Relaxed structures: F-43m HoAuSn(110) on P42/mnm SnO2(100)

1 cell of HoAuSn(110) on 2 of SnO2(100), with [1-10] along [010]; the film is strained by +1.2% and −3.4% in the plane and +1.2% along its normal. The learned potential PET-MAD placed the film on the substrate, for up to three pairs of terminations. DFT then relaxed up to 6 Å on each side of the interface, with the rest of the substrate held and the rest of the film rigid, and the same atoms of each slab alone.

The interface (10 Au, 10 Ho, 32 O and 26 Sn atoms), relaxed in r2SCAN+rVV10:
78
Lattice="0 4.7519 0 -6.4097 0 0 0 0 56" pbc="T T F"
O -3.206 1.725 6.885
O -0.001 1.725 6.885
Sn -4.808 2.321 7.919
Sn -1.603 2.321 7.919
O -3.205 3.425 8.778
O 0 3.425 8.778
O -4.809 0.973 9.436
O -1.604 0.973 9.436
Sn -3.206 0.005 10.321
Sn -0.001 0.005 10.321
O -4.809 3.822 11.229
O -1.604 3.822 11.229
O -3.205 1.451 11.78
O 0 1.451 11.78
Sn -4.807 2.376 12.693
Sn -1.602 2.376 12.693
O -3.205 3.3 13.616
O 0 3.3 13.616
O -4.807 0.923 14.145
O -1.602 0.923 14.145
Sn -3.205 0 15.069
Sn 0 0 15.069
O -4.807 3.828 15.992
O -1.602 3.828 15.992
O -3.205 1.452 16.521
O 0 1.452 16.521
Sn -4.807 2.376 17.445
Sn -1.602 2.376 17.445
O -3.205 3.3 18.368
O 0 3.3 18.368
O -4.807 0.923 18.897
O -1.602 0.923 18.897
Sn -3.205 0 19.821
Sn 0 0 19.821
O -4.8 3.81 20.715
O -1.615 3.822 20.741
O -3.198 1.413 21.334
O -0.02 1.421 21.314
Sn -4.797 2.361 22.171
Sn -1.639 2.429 22.226
O -6.371 3.341 22.991
O -3.284 3.367 23.167
O -1.544 1.046 23.73
O -4.87 1.004 23.811
Sn -0.011 4.656 24.449
Sn -3.122 0.196 24.76
O -1.588 3.617 25.192
O -5.699 3.804 26.152
Ho -1.177 3.375 27.258
Au -2.979 1.01 27.45
Sn -4.35 3.405 27.704
Sn -1.351 1.031 29.772
Au -6.175 3.411 29.843
Ho -4.598 1.034 29.858
Au -2.968 1.032 32.197
Sn -4.571 3.408 32.197
Ho -1.366 3.408 32.197
Ho -4.571 1.032 34.573
Sn -1.366 1.032 34.573
Au -6.173 3.408 34.573
Au -2.968 1.032 36.949
Sn -4.571 3.408 36.949
Ho -1.366 3.408 36.949
Ho -4.571 1.032 39.325
Sn -1.366 1.032 39.325
Au -6.173 3.408 39.325
Au -2.968 1.032 41.701
Sn -4.571 3.408 41.701
Ho -1.366 3.408 41.701
Ho -4.571 1.032 44.078
Sn -1.366 1.032 44.078
Au -6.173 3.408 44.078
Au -2.947 1.031 46.469
Sn -4.548 3.408 46.483
Ho -1.342 3.407 46.499
Ho -4.572 1.03 48.836
Au -6.332 3.404 48.89
Sn -1.417 1.028 49.041

The strained slab of F-43m HoAuSn(110) alone (10 Au, 10 Ho and 10 Sn atoms), relaxed in r2SCAN+rVV10:
30
Lattice="0 4.7519 0 -6.4097 0 0 0 0 35.84" pbc="T T F"
Sn -4.769 3.462 6.978
Au -3.183 1.085 7.29
Ho -1.497 3.462 7.317
Ho -4.612 1.086 9.599
Sn -1.399 1.086 9.589
Au -6.229 3.462 9.608
Au -3.015 1.086 11.98
Sn -4.617 3.462 11.98
Ho -1.413 3.462 11.98
Ho -4.617 1.086 14.356
Sn -1.413 1.086 14.356
Au -6.22 3.462 14.356
Au -3.015 1.086 16.732
Sn -4.617 3.462 16.732
Ho -1.413 3.462 16.732
Ho -4.617 1.086 19.108
Sn -1.413 1.086 19.108
Au -6.22 3.462 19.108
Au -3.015 1.086 21.485
Sn -4.617 3.462 21.485
Ho -1.413 3.462 21.485
Ho -4.617 1.086 23.861
Sn -1.413 1.086 23.861
Au -6.22 3.462 23.861
Au -2.994 1.085 26.252
Sn -4.595 3.462 26.266
Ho -1.389 3.461 26.283
Ho -4.619 1.084 28.619
Au -6.379 3.458 28.673
Sn -1.464 1.081 28.824
